Relaxed point defects in BTe3Mo (P-3m1)

Each is one defect in a periodic cell, named by the atoms that it adds and removes. Nearby atoms may have rearranged, and its site needn't be the most stable one. Unless it was free, the lattice is the bulk crystal's, which may come from another functional.

B in place of one Mo atom (B19Mo17Te54, charge -3), loosely relaxed in r2SCAN+rVV10:
90
Lattice="10.6694 0 0 5.3347 9.24 0 0 0 21.6869" pbc="T T T"
B 3.552 0.002 0.867
B 7.109 0.002 0.872
B 10.667 0.001 0.871
B 5.324 3.082 0.86
B 8.887 3.084 0.87
B 12.441 3.08 0.857
B 7.108 6.161 0.875
B 10.665 6.16 0.866
B 14.219 6.156 0.86
Te 3.548 2.056 1.899
Te 7.101 2.063 1.896
Te 10.669 2.057 1.903
Te 5.326 5.132 1.903
Te 8.891 5.136 1.908
Te 12.443 5.129 1.897
Te 7.111 8.218 1.908
Te 10.665 8.214 1.9
Te 14.224 8.205 1.897
Te 8.752 0.947 5.31
Te 5.263 1.009 5.478
Te 7.09 4.156 5.536
Te 5.36 7.14 5.537
Te 12.387 7.14 5.482
Te 8.891 7.193 5.565
Te 10.59 4.031 5.741
Te 3.465 4.066 5.66
Te 1.665 1.003 5.752
B 10.394 1.903 6.478
Mo 7.018 2.083 7.213
Mo 14.207 8.119 7.207
Mo 5.318 5.126 7.347
Mo 10.698 8.24 7.337
Mo 3.641 1.949 7.405
Mo 8.82 5.206 7.39
Mo 12.386 5.263 7.41
Mo 7.127 8.121 7.392
Te 9.369 1.305 8.467
Te 3.505 4.086 9.108
Te 7.092 4.081 9.11
Te 5.293 7.185 9.11
Te 12.504 7.315 9.146
Te 1.893 0.952 9.229
Te 5.461 1.03 9.153
Te 10.652 4.255 9.229
Te 8.936 7.215 9.16
Te 3.569 2.061 12.535
Te 10.671 2.054 12.54
Te 5.348 5.141 12.528
Te 8.889 5.136 12.536
Te 12.46 5.141 12.533
Te 7.115 8.209 12.539
Te 7.141 2.057 12.55
Te 10.682 8.221 12.551
Te 14.244 8.235 12.551
Mo 1.794 1.03 14.328
Mo 5.348 1.051 14.337
Mo 3.577 4.12 14.343
Mo 7.118 4.116 14.342
Mo 10.681 4.121 14.327
Mo 5.346 7.188 14.344
Mo 8.896 7.19 14.337
Mo 12.472 7.187 14.337
Mo 8.911 1.04 14.359
Te 3.56 2.057 16.12
Te 7.118 2.058 16.132
Te 10.69 2.066 16.125
Te 5.341 5.137 16.129
Te 8.899 5.137 16.12
Te 12.453 5.136 16.121
Te 7.123 8.219 16.121
Te 10.678 8.219 16.116
Te 14.233 8.218 16.132
Te 1.76 1.014 19.844
Te 5.318 1.015 19.847
Te 3.536 4.095 19.836
Te 10.65 4.097 19.844
Te 8.872 7.176 19.85
Te 12.429 7.178 19.847
Te 8.875 1.017 19.85
Te 7.095 4.098 19.85
Te 5.318 7.176 19.851
B 5.313 3.071 20.875
B 8.875 3.072 20.884
B 12.43 3.069 20.873
B 10.653 6.149 20.881
B 14.207 6.146 20.875
B 7.096 6.15 20.888
B 8.874 9.23 20.881
B 12.432 9.231 20.885
B 15.989 9.23 20.885

B in place of one Mo atom (B19Mo17Te54, charge -2, atomic moments summing to 0.9 μB), loosely relaxed in r2SCAN+rVV10:
90
Lattice="10.6694 0 0 5.3347 9.24 0 0 0 21.6869" pbc="T T T"
B 3.549 0 0.866
B 7.107 0.001 0.867
B 10.665 0 0.867
B 5.321 3.08 0.855
B 8.885 3.082 0.867
B 12.44 3.08 0.858
B 7.106 6.16 0.872
B 10.662 6.159 0.865
B 14.216 6.155 0.854
Te 3.547 2.055 1.895
Te 7.099 2.061 1.888
Te 10.667 2.056 1.897
Te 5.321 5.13 1.893
Te 8.888 5.134 1.904
Te 12.442 5.13 1.894
Te 7.109 8.215 1.903
Te 10.663 8.214 1.895
Te 14.222 8.205 1.887
Te 8.767 0.953 5.303
Te 5.275 1.005 5.474
Te 7.075 4.15 5.543
Te 5.348 7.128 5.54
Te 12.39 7.159 5.485
Te 8.894 7.195 5.561
Te 1.668 0.986 5.726
Te 3.43 4.042 5.687
Te 10.575 4.042 5.718
B 10.414 1.915 6.462
Mo 7.041 2.085 7.223
Mo 14.225 8.14 7.225
Mo 10.701 8.246 7.35
Mo 3.654 1.916 7.422
Mo 5.301 5.113 7.355
Mo 8.807 5.2 7.384
Mo 12.369 5.289 7.423
Mo 7.114 8.108 7.382
Te 9.41 1.331 8.466
Te 3.489 4.076 9.125
Te 7.094 4.075 9.113
Te 5.292 7.181 9.113
Te 1.898 0.943 9.219
Te 5.489 1.026 9.175
Te 10.653 4.26 9.225
Te 8.933 7.217 9.174
Te 12.516 7.332 9.164
Te 3.572 2.06 12.535
Te 7.143 2.058 12.544
Te 10.672 2.055 12.53
Te 5.338 5.135 12.544
Te 8.893 5.136 12.541
Te 12.461 5.145 12.533
Te 7.115 8.215 12.541
Te 10.683 8.221 12.548
Te 14.244 8.237 12.545
Mo 1.795 1.037 14.331
Mo 5.355 1.041 14.34
Mo 3.566 4.115 14.343
Mo 7.124 4.115 14.346
Mo 10.685 4.12 14.33
Mo 5.346 7.194 14.346
Mo 8.902 7.195 14.338
Mo 12.468 7.201 14.339
Mo 8.912 1.04 14.358
Te 3.566 2.057 16.122
Te 7.121 2.061 16.136
Te 10.691 2.068 16.125
Te 5.339 5.137 16.129
Te 8.903 5.142 16.122
Te 12.455 5.143 16.121
Te 7.125 8.222 16.122
Te 10.677 8.219 16.121
Te 14.236 8.218 16.136
Te 1.759 1.015 19.846
Te 5.315 1.014 19.845
Te 8.873 1.016 19.849
Te 3.534 4.095 19.835
Te 7.094 4.097 19.849
Te 10.648 4.097 19.846
Te 5.317 7.175 19.848
Te 12.426 7.177 19.845
Te 8.87 7.175 19.85
B 5.311 3.07 20.87
B 8.873 3.071 20.881
B 12.429 3.07 20.873
B 7.093 6.149 20.885
B 10.65 6.149 20.879
B 14.205 6.146 20.869
B 8.872 9.23 20.879
B 12.429 9.23 20.88
B 15.987 9.229 20.881

B in place of one Te atom (B19Mo18Te53, charge +1), loosely relaxed in r2SCAN+rVV10:
90
Lattice="10.6694 0 0 5.3347 9.24 0 0 0 21.6869" pbc="T T T"
B 0.014 0.008 0.823
B 3.569 0.007 0.816
B 7.128 0.008 0.811
B 1.795 3.089 0.83
B 5.352 3.088 0.825
B 8.905 3.087 0.825
B 3.573 6.171 0.825
B 7.127 6.168 0.826
B 10.682 6.167 0.817
Te 3.572 2.058 1.844
Te 7.126 2.057 1.842
Te 10.682 2.06 1.847
Te 5.348 5.14 1.846
Te 8.905 5.141 1.844
Te 12.46 5.143 1.844
Te 7.126 8.222 1.842
Te 10.683 8.221 1.832
Te 14.236 8.223 1.841
Te 1.779 1.028 5.517
Te 5.334 1.028 5.516
Te 8.892 1.026 5.518
Te 3.557 4.107 5.516
Te 7.115 4.105 5.516
Te 10.669 4.107 5.516
Te 5.334 7.188 5.516
Te 8.889 7.188 5.517
Te 12.449 7.186 5.517
Mo 3.552 2.05 7.303
Mo 7.107 2.05 7.304
Mo 10.666 2.05 7.303
Mo 5.331 5.13 7.301
Mo 8.886 5.131 7.303
Mo 12.442 5.128 7.302
Mo 7.108 8.209 7.304
Mo 10.664 8.208 7.301
Mo 14.222 8.208 7.304
Te 1.778 1.026 9.09
Te 5.332 1.024 9.089
Te 8.892 1.026 9.091
Te 3.559 4.108 9.089
Te 7.112 4.109 9.092
Te 10.668 4.107 9.091
Te 5.336 7.185 9.092
Te 8.892 7.187 9.093
Te 12.445 7.187 9.09
Te 3.574 2.059 12.622
Te 7.077 2.058 12.641
Te 10.678 2.056 12.599
Te 12.458 5.142 12.619
Te 14.212 8.174 12.639
Te 5.34 5.132 12.696
Te 8.906 5.14 12.683
Te 7.129 8.215 12.682
Te 10.667 8.203 12.711
Mo 8.859 1.011 14.383
Mo 1.817 1.096 14.429
Mo 3.51 4.082 14.443
Mo 10.75 4.098 14.425
Mo 5.32 1.046 14.477
Mo 7.144 4.085 14.468
Mo 5.329 7.215 14.474
Mo 8.87 7.177 14.49
Mo 12.469 7.162 14.477
B 10.592 1.991 15.034
Te 7.181 2.046 16.243
Te 5.331 5.121 16.217
Te 8.946 5.054 16.233
Te 7.072 8.298 16.238
Te 14.255 8.284 16.245
Te 3.504 2.072 16.272
Te 12.439 5.071 16.271
Te 10.679 8.212 16.256
Te 1.766 1.026 19.811
Te 5.327 1.022 19.809
Te 8.893 1.025 19.804
Te 3.551 4.1 19.819
Te 7.107 4.101 19.814
Te 10.664 4.089 19.814
Te 5.33 7.18 19.814
Te 8.88 7.176 19.812
Te 12.442 7.176 19.81
B 5.327 3.072 20.833
B 8.882 3.071 20.834
B 12.44 3.071 20.84
B 10.661 6.148 20.824
B 7.104 6.151 20.833
B 14.218 6.151 20.833
B 8.88 9.233 20.823
B 12.444 9.234 20.817
B 15.996 9.232 20.831

Te in place of one Mo atom (B18Mo17Te55, charge +2), loosely relaxed in r2SCAN+rVV10:
90
Lattice="10.6694 0 0 5.3347 9.24 0 0 0 21.6869" pbc="T T T"
B 0.019 0.007 0.826
B 3.573 0.004 0.827
B 7.133 0.005 0.829
B 1.793 3.09 0.84
B 5.354 3.088 0.834
B 8.91 3.091 0.827
B 3.575 6.167 0.832
B 7.129 6.164 0.823
B 10.685 6.164 0.829
Te 3.569 2.054 1.843
Te 7.131 2.058 1.842
Te 10.68 2.057 1.847
Te 5.347 5.137 1.85
Te 8.902 5.141 1.844
Te 7.125 8.214 1.842
Te 10.682 8.216 1.843
Te 14.243 8.217 1.846
Te 12.459 5.143 1.854
Te 2.053 0.966 5.339
Te 5.349 1.019 5.33
Te 8.645 0.993 5.38
Te 12.449 7.28 5.415
Te 3.493 4.1 5.516
Te 7.145 4.118 5.534
Te 10.66 4.251 5.522
Te 5.341 7.178 5.516
Te 8.923 7.222 5.484
Mo 12.433 5.313 7.244
Te 10.719 1.392 7.31
Mo 3.771 1.97 7.274
Mo 6.889 2.008 7.277
Mo 5.316 5.086 7.279
Mo 8.872 5.255 7.331
Mo 7.154 8.243 7.287
Mo 14.169 8.181 7.286
Mo 10.71 8.313 7.279
Te 3.475 4.096 9.021
Te 7.113 4.113 9.073
Te 10.631 4.264 9.089
Te 5.339 7.167 9.062
Te 12.432 7.225 9.138
Te 8.918 7.263 9.101
Te 2.077 0.978 9.237
Te 5.356 1.012 9.233
Te 8.628 0.977 9.207
Te 3.556 2.047 12.624
Te 7.116 2.044 12.626
Te 10.669 2.048 12.618
Te 5.336 5.126 12.618
Te 8.894 5.127 12.616
Te 12.448 5.125 12.615
Te 7.114 8.207 12.623
Te 10.672 8.198 12.627
Te 14.229 8.205 12.618
Mo 1.785 1.022 14.411
Mo 5.341 1.02 14.41
Mo 8.896 1.016 14.413
Mo 3.56 4.101 14.413
Mo 7.119 4.102 14.413
Mo 10.676 4.104 14.409
Mo 5.339 7.183 14.413
Mo 8.896 7.179 14.414
Mo 12.457 7.177 14.412
Te 3.559 2.038 16.2
Te 7.115 2.038 16.198
Te 10.671 2.039 16.194
Te 5.336 5.121 16.198
Te 8.894 5.119 16.198
Te 12.446 5.12 16.198
Te 7.114 8.201 16.198
Te 10.673 8.201 16.196
Te 14.226 8.199 16.2
Te 1.765 1.014 19.824
Te 5.323 1.01 19.819
Te 8.879 1.012 19.819
Te 3.546 4.09 19.823
Te 7.096 4.09 19.817
Te 10.658 4.089 19.824
Te 5.319 7.171 19.816
Te 8.877 7.171 19.817
Te 12.436 7.171 19.817
B 5.318 3.057 20.841
B 8.87 3.064 20.833
B 12.434 3.066 20.842
B 7.091 6.141 20.829
B 10.652 6.142 20.833
B 14.206 6.141 20.837
B 8.874 9.221 20.834
B 12.431 9.22 20.836
B 15.987 9.221 20.834

Te in place of one Mo atom (B18Mo17Te55, charge -2), relaxed in r2SCAN+rVV10:
90
Lattice="10.6694 0 0 5.3347 9.24 0 0 0 21.6869" pbc="T T T"
B 0.004 0.004 0.847
B 5.339 3.088 0.839
B 8.897 3.088 0.848
B 12.448 3.086 0.847
B 3.558 6.162 0.843
B 7.115 6.16 0.84
B 3.56 0.003 0.851
B 7.116 0.004 0.854
B 10.671 6.161 0.854
Te 3.563 2.064 1.868
Te 7.116 2.064 1.872
Te 10.673 2.056 1.88
Te 5.337 5.138 1.875
Te 8.891 5.138 1.884
Te 12.452 5.136 1.884
Te 7.116 8.212 1.873
Te 10.672 8.215 1.882
Te 14.231 8.214 1.877
Te 2.048 0.95 5.339
Te 5.371 1.002 5.428
Te 8.668 0.962 5.376
Te 7.098 4.128 5.537
Te 10.653 4.196 5.508
Te 5.336 7.204 5.534
Te 8.914 7.177 5.539
Te 12.436 7.19 5.464
Te 3.512 4.086 5.575
Te 10.726 1.42 7.306
Mo 3.715 1.962 7.31
Mo 6.969 2.058 7.31
Mo 5.315 5.147 7.311
Mo 8.865 5.171 7.315
Mo 12.418 5.253 7.315
Mo 7.161 8.247 7.309
Mo 10.714 8.246 7.31
Mo 14.15 8.167 7.308
Te 3.512 4.085 9.051
Te 7.094 4.127 9.087
Te 10.654 4.197 9.126
Te 5.335 7.205 9.085
Te 8.914 7.182 9.083
Te 5.369 1.003 9.192
Te 8.67 0.963 9.241
Te 12.437 7.194 9.159
Te 2.047 0.953 9.275
Te 3.566 2.063 12.572
Te 7.119 2.062 12.573
Te 10.675 2.056 12.562
Te 5.339 5.14 12.554
Te 8.892 5.136 12.555
Te 12.454 5.135 12.559
Te 7.116 8.208 12.568
Te 10.674 8.214 12.563
Te 14.235 8.215 12.567
Mo 1.788 1.032 14.36
Mo 5.341 1.033 14.361
Mo 8.905 1.032 14.363
Mo 3.572 4.119 14.367
Mo 7.115 4.122 14.366
Mo 10.674 4.116 14.354
Mo 5.341 7.186 14.366
Mo 8.9 7.188 14.362
Mo 12.457 7.192 14.36
Te 3.561 2.056 16.148
Te 7.118 2.055 16.145
Te 10.677 2.059 16.147
Te 8.896 5.135 16.147
Te 12.449 5.135 16.144
Te 7.118 8.215 16.146
Te 10.674 8.215 16.147
Te 14.228 8.216 16.148
Te 5.341 5.138 16.158
Te 1.768 1.018 19.833
Te 5.325 1.017 19.834
Te 8.88 1.019 19.836
Te 3.543 4.099 19.828
Te 7.104 4.097 19.825
Te 10.658 4.101 19.831
Te 5.323 7.18 19.825
Te 8.882 7.179 19.835
Te 12.435 7.18 19.836
B 5.325 3.075 20.854
B 8.883 3.075 20.862
B 12.436 3.073 20.861
B 7.101 6.151 20.855
B 10.659 6.151 20.868
B 14.216 6.152 20.858
B 8.881 9.232 20.865
B 12.438 9.233 20.868
B 15.995 9.231 20.861

Te in place of one Mo atom (B18Mo17Te55, charge +1, atomic moments summing to 2.4 μB), relaxed in r2SCAN+rVV10:
90
Lattice="10.6694 0 0 5.3347 9.24 0 0 0 21.6869" pbc="T T T"
B 0.008 0.003 0.84
B 3.563 0.001 0.838
B 7.122 0.002 0.84
B 1.781 3.083 0.844
B 5.341 3.087 0.834
B 8.901 3.084 0.84
B 3.561 6.159 0.845
B 7.118 6.158 0.842
B 10.675 6.161 0.845
Te 3.566 2.058 1.853
Te 7.119 2.061 1.852
Te 10.675 2.055 1.866
Te 5.339 5.134 1.867
Te 8.899 5.135 1.865
Te 12.449 5.134 1.871
Te 7.121 8.212 1.859
Te 10.678 8.217 1.859
Te 14.236 8.214 1.86
Te 8.641 0.986 5.349
Te 2.055 0.961 5.351
Te 5.361 1.01 5.436
Te 7.104 4.137 5.543
Te 5.337 7.197 5.532
Te 8.922 7.22 5.488
Te 12.444 7.235 5.461
Te 3.519 4.114 5.555
Te 10.647 4.229 5.596
Te 10.701 1.271 7.313
Mo 3.711 2.002 7.317
Mo 6.978 2.05 7.317
Mo 5.311 5.14 7.316
Mo 8.844 5.263 7.32
Mo 12.455 5.28 7.319
Mo 7.168 8.217 7.316
Mo 10.699 8.24 7.316
Mo 14.167 8.205 7.315
Te 10.648 4.229 9.042
Te 3.519 4.114 9.081
Te 7.102 4.138 9.093
Te 5.337 7.198 9.1
Te 8.92 7.224 9.146
Te 5.359 1.01 9.195
Te 12.446 7.237 9.173
Te 2.05 0.966 9.277
Te 8.643 0.991 9.277
Te 3.561 2.049 12.581
Te 10.673 2.047 12.572
Te 7.116 2.052 12.581
Te 5.338 5.128 12.571
Te 8.899 5.124 12.571
Te 12.444 5.127 12.568
Te 7.115 8.199 12.581
Te 10.671 8.207 12.577
Te 14.233 8.204 12.579
Mo 1.785 1.023 14.361
Mo 5.343 1.025 14.363
Mo 8.901 1.025 14.361
Mo 3.563 4.11 14.358
Mo 7.119 4.109 14.361
Mo 10.678 4.101 14.362
Mo 5.342 7.179 14.366
Mo 8.901 7.181 14.363
Mo 12.454 7.183 14.36
Te 3.559 2.05 16.15
Te 7.117 2.049 16.152
Te 10.674 2.043 16.155
Te 5.337 5.124 16.157
Te 8.896 5.124 16.154
Te 12.45 5.127 16.152
Te 7.118 8.205 16.155
Te 10.673 8.206 16.154
Te 14.228 8.206 16.154
Te 1.768 1.015 19.83
Te 5.324 1.013 19.827
Te 8.881 1.014 19.829
Te 3.543 4.094 19.828
Te 7.103 4.094 19.826
Te 10.659 4.095 19.829
Te 5.322 7.172 19.834
Te 8.879 7.173 19.831
Te 12.435 7.173 19.831
B 5.324 3.068 20.846
B 8.882 3.07 20.85
B 8.881 9.228 20.85
B 12.436 3.07 20.854
B 7.102 6.144 20.852
B 10.658 6.147 20.854
B 14.211 6.144 20.855
B 12.438 9.228 20.851
B 15.994 9.228 20.851

Te in place of one Mo atom (B18Mo17Te55, charge -1, atomic moments summing to 0.8 μB), relaxed in r2SCAN+rVV10:
90
Lattice="10.6694 0 0 5.3347 9.24 0 0 0 21.6869" pbc="T T T"
B 0.003 0.004 0.844
B 3.559 0.002 0.846
B 7.116 0.004 0.849
B 5.339 3.087 0.836
B 8.896 3.087 0.847
B 12.448 3.086 0.845
B 3.558 6.161 0.841
B 7.115 6.159 0.839
B 10.671 6.162 0.852
Te 3.563 2.062 1.862
Te 7.115 2.063 1.866
Te 10.673 2.057 1.873
Te 5.337 5.136 1.87
Te 8.891 5.138 1.879
Te 12.452 5.136 1.878
Te 7.115 8.212 1.867
Te 10.672 8.217 1.875
Te 14.231 8.213 1.869
Te 2.036 0.942 5.332
Te 5.362 0.996 5.447
Te 8.668 0.956 5.353
Te 7.108 4.123 5.55
Te 10.658 4.198 5.542
Te 5.331 7.2 5.534
Te 8.913 7.197 5.525
Te 12.443 7.199 5.456
Te 3.508 4.093 5.564
Te 10.711 1.374 7.305
Mo 3.685 1.975 7.31
Mo 6.989 2.033 7.31
Mo 5.305 5.145 7.31
Mo 8.891 5.199 7.315
Mo 12.417 5.264 7.316
Mo 7.156 8.242 7.309
Mo 10.721 8.227 7.31
Mo 14.152 8.183 7.307
Te 3.51 4.093 9.061
Te 7.106 4.124 9.073
Te 10.658 4.202 9.098
Te 5.33 7.201 9.083
Te 8.913 7.203 9.096
Te 5.36 0.998 9.173
Te 12.445 7.205 9.167
Te 2.032 0.948 9.281
Te 8.671 0.959 9.258
Te 3.567 2.061 12.578
Te 7.119 2.061 12.575
Te 10.675 2.057 12.569
Te 5.339 5.138 12.567
Te 8.896 5.137 12.563
Te 12.453 5.137 12.564
Te 7.117 8.21 12.575
Te 10.676 8.215 12.57
Te 14.234 8.213 12.575
Mo 1.789 1.033 14.362
Mo 5.347 1.032 14.366
Mo 8.901 1.034 14.364
Mo 3.566 4.118 14.366
Mo 7.121 4.118 14.366
Mo 10.679 4.115 14.358
Mo 5.344 7.19 14.369
Mo 8.903 7.191 14.364
Mo 12.457 7.191 14.364
Te 10.676 2.058 16.149
Te 3.563 2.057 16.151
Te 7.121 2.058 16.152
Te 5.341 5.137 16.156
Te 8.9 5.136 16.151
Te 12.45 5.135 16.151
Te 7.121 8.217 16.152
Te 10.676 8.215 16.152
Te 14.23 8.217 16.152
Te 1.767 1.019 19.833
Te 5.324 1.017 19.831
Te 8.88 1.02 19.834
Te 3.543 4.098 19.827
Te 7.104 4.097 19.826
Te 10.658 4.1 19.833
Te 5.322 7.178 19.828
Te 8.881 7.178 19.834
Te 12.435 7.179 19.835
B 5.325 3.073 20.85
B 8.881 3.074 20.86
B 12.437 3.073 20.859
B 7.101 6.15 20.853
B 10.659 6.152 20.865
B 14.215 6.151 20.855
B 8.881 9.232 20.86
B 12.437 9.233 20.862
B 15.994 9.231 20.858

Te in place of one B atom (B17Mo18Te55, charge +1), loosely relaxed in r2SCAN+rVV10:
90
Lattice="10.6694 0 0 5.3347 9.24 0 0 0 21.6869" pbc="T T T"
Te 5.525 9.089 0.546
B 8.864 3.059 0.734
B 7.154 0.025 0.751
B 12.436 3.08 0.798
B 10.665 6.17 0.802
B 14.213 6.163 0.794
B 5.299 3.111 0.861
B 7.1 6.228 0.916
B 8.889 9.211 0.947
Te 7.113 2.059 1.813
Te 8.89 5.087 1.795
Te 12.444 5.13 1.806
Te 10.751 8.237 1.817
Te 3.524 2.063 1.889
Te 10.629 2.216 1.919
Te 5.306 5.175 1.885
Te 14.054 8.144 1.951
Te 7.611 7.953 2.409
Te 1.802 0.969 5.579
Te 5.355 0.97 5.574
Te 8.911 0.975 5.576
Te 10.692 4.048 5.581
Te 3.577 4.054 5.576
Te 7.138 4.057 5.576
Te 5.36 7.134 5.576
Te 8.954 7.113 5.641
Te 12.471 7.136 5.584
Mo 3.576 1.995 7.362
Mo 7.125 2.001 7.362
Mo 10.689 1.995 7.363
Mo 5.352 5.081 7.361
Mo 8.915 5.057 7.386
Mo 12.465 5.077 7.365
Mo 7.134 8.155 7.364
Mo 10.706 8.168 7.387
Mo 14.249 8.159 7.364
Te 1.801 0.97 9.15
Te 8.911 0.975 9.149
Te 3.579 4.054 9.148
Te 5.356 0.987 9.162
Te 10.701 4.044 9.163
Te 7.126 4.052 9.158
Te 5.36 7.136 9.151
Te 8.917 7.134 9.162
Te 12.482 7.134 9.161
Te 3.552 2.04 12.567
Te 7.114 2.041 12.569
Te 10.669 2.037 12.582
Te 5.334 5.126 12.566
Te 8.898 5.121 12.575
Te 12.445 5.121 12.575
Te 7.115 8.198 12.581
Te 10.669 8.192 12.573
Te 14.225 8.202 12.58
Mo 5.333 1.012 14.349
Mo 1.784 1.016 14.365
Mo 8.891 1.02 14.369
Mo 3.561 4.098 14.354
Mo 7.115 4.105 14.351
Mo 10.673 4.097 14.37
Mo 5.339 7.177 14.366
Mo 8.898 7.174 14.368
Mo 12.449 7.177 14.367
Te 3.563 2.045 16.136
Te 7.086 2.055 16.122
Te 5.333 5.114 16.138
Te 14.223 8.2 16.149
Te 10.671 2.039 16.15
Te 8.885 5.119 16.154
Te 12.453 5.118 16.151
Te 7.115 8.201 16.151
Te 10.667 8.204 16.154
Te 8.682 1.142 19.475
Te 1.812 1.077 19.632
Te 5.289 7.102 19.582
Te 3.512 4.115 19.821
Te 10.632 4.126 19.76
Te 8.844 7.209 19.839
Te 12.403 7.194 19.76
Te 5.241 1.033 19.882
Te 7.047 4.173 19.864
B 10.507 0.076 20.099
B 8.862 3.072 20.749
B 7.097 0.01 20.758
B 12.383 3.082 20.804
B 10.64 6.166 20.817
B 14.181 6.197 20.799
B 5.284 3.104 20.878
B 7.07 6.255 20.911
B 8.815 9.21 20.941

Te in place of one B atom (B17Mo18Te55, charge -1), loosely relaxed in r2SCAN+rVV10:
90
Lattice="10.6694 0 0 5.3347 9.24 0 0 0 21.6869" pbc="T T T"
Te 5.457 9.025 0.365
B 8.889 3.049 0.727
B 12.426 3.047 0.728
B 10.671 6.177 0.82
B 5.328 3.12 0.878
B 7.11 6.233 0.916
B 14.213 6.224 0.909
B 8.838 9.213 0.879
B 12.526 9.23 0.873
Te 3.521 2.058 1.833
Te 7.141 2.061 1.837
Te 10.66 2.089 1.794
Te 8.903 5.076 1.782
Te 12.437 5.074 1.783
Te 10.691 8.264 1.804
Te 5.327 5.18 1.906
Te 7.514 8.004 2.346
Te 13.874 8.029 2.303
Te 1.779 0.959 5.584
Te 5.329 0.953 5.589
Te 8.88 0.961 5.583
Te 3.544 4.045 5.587
Te 7.112 4.045 5.582
Te 10.665 4.032 5.597
Te 5.329 7.118 5.589
Te 8.926 7.099 5.625
Te 12.41 7.102 5.614
Mo 3.546 1.984 7.374
Mo 7.102 1.988 7.372
Mo 10.662 1.971 7.375
Mo 5.326 5.059 7.371
Mo 8.884 5.052 7.393
Mo 12.436 5.056 7.393
Mo 7.117 8.138 7.37
Mo 10.664 8.145 7.411
Mo 14.199 8.138 7.368
Te 5.33 7.121 9.147
Te 1.777 0.953 9.153
Te 5.329 0.974 9.165
Te 8.881 0.954 9.153
Te 3.559 4.041 9.162
Te 7.101 4.04 9.163
Te 10.664 4.026 9.168
Te 8.881 7.115 9.176
Te 12.449 7.117 9.179
Te 3.56 2.049 12.564
Te 7.126 2.049 12.563
Te 10.68 2.046 12.585
Te 5.343 5.135 12.567
Te 8.906 5.127 12.574
Te 12.45 5.128 12.572
Te 7.122 8.209 12.577
Te 10.678 8.198 12.572
Te 14.234 8.209 12.577
Mo 5.349 1.024 14.337
Mo 3.569 4.11 14.344
Mo 7.125 4.108 14.344
Mo 1.803 1.028 14.364
Mo 8.893 1.029 14.362
Mo 10.683 4.11 14.366
Mo 5.35 7.188 14.361
Mo 8.904 7.182 14.361
Mo 12.458 7.183 14.36
Te 3.592 2.064 16.124
Te 7.1 2.063 16.124
Te 10.68 2.053 16.143
Te 5.343 5.122 16.126
Te 8.893 5.127 16.148
Te 7.128 8.21 16.145
Te 10.678 8.215 16.144
Te 14.23 8.211 16.14
Te 12.465 5.129 16.15
Te 1.932 1.15 19.442
Te 8.725 1.141 19.462
Te 5.313 7.128 19.535
Te 10.653 4.147 19.753
Te 8.864 7.222 19.83
Te 12.442 7.219 19.835
B 10.66 0.151 19.945
Te 5.325 1.043 19.924
Te 3.564 4.182 19.865
Te 7.073 4.186 19.863
B 8.883 3.075 20.739
B 12.427 3.076 20.736
B 10.653 6.18 20.835
B 3.464 0.014 20.874
B 7.173 0.013 20.87
B 5.32 3.12 20.895
B 7.087 6.276 20.902
B 14.224 6.26 20.896
